Relaxed structures: Fm-3m Co2MnGe(111) on R3m Sb2TeSe2(0001)

1 cell of Co2MnGe(111) on 1 of Sb2TeSe2(0001), with [1-10] along [1-210]; the film is strained by +2.6% and +2.6% in the plane and −2.9% along its normal. The learned potential PET-MAD placed the film on the substrate, for up to three pairs of terminations. DFT then relaxed up to 6 Å on each side of the interface, with the rest of the substrate held and the rest of the film rigid, and the same atoms of each slab alone.

The interface (8 Co, 4 Ge, 4 Mn, 6 Sb, 6 Se and 3 Te atoms), relaxed in r2SCAN+rVV10:
31
Lattice="4.1135 0 0 -2.0567 3.5624 0 0 0 53.76" pbc="T T F"
Se 0.005 2.375 6.603
Sb -2.054 3.562 8.098
Se 2.062 1.19 9.929
Sb 0 2.375 11.778
Te 0 0 13.547
Se 2.057 1.188 16.536
Sb 0 2.375 18.042
Se 0 0 19.849
Sb 2.057 1.188 21.697
Te 0 2.375 23.466
Se 0 0 26.454
Sb 2.057 1.188 27.961
Se 0.036 2.354 29.815
Sb 3.027 0.629 31.779
Te 0.451 2.115 34.192
Co 2.491 0.937 35.184
Mn -1.618 3.309 35.954
Co 0.433 2.125 36.775
Ge 2.487 0.939 37.593
Co -1.631 3.316 38.386
Mn 0.426 2.129 39.204
Co 2.481 0.942 39.986
Ge -1.636 3.319 40.832
Co 0.42 2.132 41.626
Mn 2.477 0.944 42.421
Co -1.636 3.319 43.216
Ge 0.42 2.132 44.011
Co 2.477 0.944 44.805
Mn -1.636 3.319 45.6
Co 0.42 2.132 46.395
Ge 2.477 0.944 47.19

The strained slab of Fm-3m Co2MnGe(111) alone (8 Co, 4 Ge and 4 Mn atoms), relaxed in r2SCAN+rVV10:
16
Lattice="4.1135 0 0 -2.0567 3.5624 0 0 0 25.6" pbc="T T F"
Co 2.354 1.004 6.833
Mn -1.759 3.378 7.591
Co 0.299 2.19 8.268
Ge 2.356 1.003 9.17
Co -1.759 3.378 10.001
Mn 0.297 2.192 10.746
Co 2.353 1.005 11.569
Ge -1.759 3.379 12.403
Co 0.297 2.191 13.197
Mn 2.354 1.004 13.992
Co -1.759 3.379 14.787
Ge 0.297 2.191 15.582
Co 2.354 1.004 16.376
Mn -1.759 3.379 17.171
Co 0.297 2.191 17.966
Ge 2.354 1.004 18.761
